Relaxed point defects in AuBi3Se2 (P-3m1)

Each is one defect in a periodic cell, named by the atoms that it adds and removes. Nearby atoms may have rearranged, and its site needn't be the most stable one. Unless it was free, the lattice is the bulk crystal's, which may come from another functional.

One Se vacancy (Au9Bi27Se17), relaxed in r2SCAN:
53
Lattice="12.7504 0 0 -6.3752 11.0422 0 25.5008 14.7229 10.9099" pbc="T T T"
Bi 6.375 6.108 1.339
Bi 4.233 2.435 1.374
Bi 8.517 2.435 1.374
Bi 12.75 2.427 1.395
Bi 2.12 6.092 1.374
Bi 10.63 6.092 1.374
Bi 0 9.792 1.37
Bi 4.26 9.8 1.374
Bi 8.49 9.8 1.374
Se 10.658 8.581 3.757
Se 14.842 8.581 3.757
Se 19.125 8.79 3.778
Se 12.75 12.205 3.758
Se 8.483 12.254 3.786
Se 17.018 12.254 3.786
Se 10.43 15.811 3.778
Se 15.07 15.811 3.778
Se 6.375 15.901 3.787
Bi 12.75 7.379 5.413
Bi 10.662 10.996 5.416
Bi 14.838 10.996 5.416
Bi 19.125 10.956 5.379
Bi 8.551 14.726 5.378
Bi 16.949 14.726 5.378
Bi 12.75 14.631 5.496
Bi 10.569 18.409 5.495
Bi 14.932 18.409 5.495
Se 16.968 9.715 7.096
Se 21.283 9.715 7.096
Se 25.501 9.789 7.112
Se 14.796 13.477 7.096
Se 23.455 13.477 7.096
Se 12.75 17.15 7.079
Se 16.953 17.216 7.095
Se 21.298 17.216 7.095
Bi 23.393 15.934 9.461
Bi 27.608 15.934 9.461
Bi 31.876 15.937 9.493
Bi 21.275 19.591 9.458
Bi 25.501 19.586 9.461
Bi 29.726 19.591 9.458
Bi 19.125 23.312 9.462
Bi 23.366 23.281 9.498
Bi 27.635 23.281 9.498
Au 25.501 14.709 10.882
Au 29.739 14.706 10.878
Au 34.013 14.706 10.878
Au 23.387 18.371 10.88
Au 27.614 18.371 10.88
Au 31.876 18.378 10.874
Au 25.501 22.044 10.88
Au 21.252 22.058 10.874
Au 29.75 22.058 10.874
